Relaxed structures: LaAgCdAs2

In LaAgCdAs2, every As atom was replaced by P or Sb. Each began in the structure of LaAgCdAs2, and the atoms and the lattice relaxed within its symmetry.

LaAgCdAs2 (P3m1), relaxed in PBEsol (VASP):
{"group": "P3m1", "cell": {"a": 4.384, "c": 7.024}, "sites": [["Ag", "1b", "1/3", "2/3", 0.3423], ["As", "1b", "1/3", "2/3", 0.7479], ["As", "1c", "2/3", "1/3", 0.2243], ["Cd", "1c", "2/3", "1/3", 0.608], ["La", "1a", 0, 0, 0.9989]]}

LaAgCdP2 (P3m1), relaxed in r2SCAN (VASP):
{"group": "P3m1", "cell": {"a": 4.305, "c": 7.016}, "sites": [["Ag", "1b", "1/3", "2/3", 0.3417], ["Cd", "1c", "2/3", "1/3", 0.6068], ["La", "1a", 0, 0, 0.9997], ["P", "1b", "1/3", "2/3", 0.7452], ["P", "1c", "2/3", "1/3", 0.228]]}

LaAgCdSb2 (P3m1), relaxed in PBEsol (VASP):
{"group": "P3m1", "cell": {"a": 4.641, "c": 7.369}, "sites": [["Ag", "1b", "1/3", "2/3", 0.3343], ["Cd", "1c", "2/3", "1/3", 0.6142], ["La", "1a", 0, 0, 0.9985], ["Sb", "1b", "1/3", "2/3", 0.7445], ["Sb", "1c", "2/3", "1/3", 0.23]]}

LaAgCdP2 (P3m1), held on the lattice of LaAgCdAs2, relaxed in r2SCAN (VASP):
{"group": "P3m1", "cell": {"a": 4.429, "c": 7.157}, "sites": [["Ag", "1b", "1/3", "2/3", 0.337], ["Cd", "1c", "2/3", "1/3", 0.6066], ["La", "1a", 0, 0, 0.0016], ["P", "1b", "1/3", "2/3", 0.7469], ["P", "1c", "2/3", "1/3", 0.2292]]}

LaAgCdP2 (P3m1), held on the lattice of LaAgCdAs2, relaxed in PBEsol (VASP):
{"group": "P3m1", "cell": {"a": 4.384, "c": 7.023}, "sites": [["Ag", "1b", "1/3", "2/3", 0.3362], ["Cd", "1c", "2/3", "1/3", 0.609], ["La", "1a", 0, 0, 0.0009], ["P", "1b", "1/3", "2/3", 0.7463], ["P", "1c", "2/3", "1/3", 0.229]]}
